Relaxed surfaces of SbHfLu7W11O48 (P1)

Miller indices refer to the conventional cell with roughly a = 7.5 Å, b = 11.2 Å, c = 11.2 Å, alpha = 90.0°, beta = 109.7°, gamma = 90.0°. A slab's termination, or an adsorbate's site, needn't be the most stable one. Unless it was free, the lattice is the bulk crystal's, which may come from another functional.

A (010) slab (1 Hf, 7 Lu, 48 O, 1 Sb and 11 W atoms), relaxed in r2SCAN with the first 25 atoms held:
68
Lattice="7.468 0 0 -3.8679 10.5121 0 0 0 25.7118" pbc="T T F"
O 1.188 0.521 10.525
O 1.479 7.498 10.658
W -1.02 4.611 11.337
W 2.769 0.468 11.467
Lu 6.635 0.907 11.503
Lu 2.746 4.214 11.465
W 2.845 7.822 11.724
O 2.947 2.118 12.178
O -0.997 3.064 12.244
O 3.31 6.172 12.433
O -1.384 5.853 12.53
O 2.334 9.409 12.456
O -0.709 9.724 12.655
O 0.92 0.545 12.978
O 1.225 4.567 13.255
O 5.184 1.009 13.375
O 4.242 4.135 13.437
O 1.052 7.326 13.457
O 4.437 8.07 13.535
W 4.716 2.539 14.201
Hf 4.633 6.123 14.236
Lu 0.888 9.44 14.289
W 0.923 5.818 14.42
Sb -2.83 9.822 14.389
O -0.841 5.641 14.982
O 4.844 4.833 7.491
O 4.358 0.36 7.686
O 1.011 1.077 7.811
O 0.762 4.159 7.841
O 4.568 7.519 8.064
O 0.888 8.186 8.144
W 0.908 2.614 8.736
W 4.655 5.88 8.811
Lu 0.926 6.15 8.919
Lu -2.916 9.581 8.857
W 0.774 9.795 8.966
O 2.94 5.633 9.447
O 2.541 10.07 9.507
O -1.108 6.006 9.628
O 2.374 2.831 9.709
O -0.527 2.524 9.806
O -0.928 9.533 9.768
O 4.801 4.409 10.516
O 4.171 8.185 10.64
O 4.472 0.625 10.666
O 0.724 4.814 10.758
O 3.325 2.138 15.193
O 6.133 2.781 15.223
O 2.693 5.92 15.153
O -1.121 9.722 15.25
O 2.901 9.739 15.224
O -2.475 7.466 15.933
O 0.54 7.741 15.931
O 0.924 0.817 16.061
O 1.039 4.531 16.168
O 4.519 4.689 16.179
O 4.919 0.311 16.397
W 6.69 0.602 16.894
Lu 2.896 0.776 16.924
Lu -0.958 4.227 16.878
W 2.8 4.542 16.886
W -0.982 7.747 16.901
O 6.607 2.226 17.719
O 2.832 2.913 17.65
O -0.88 6.254 17.87
O -1.085 9.224 17.897
O 2.75 5.61 18.198
O 3.128 10.055 18.183
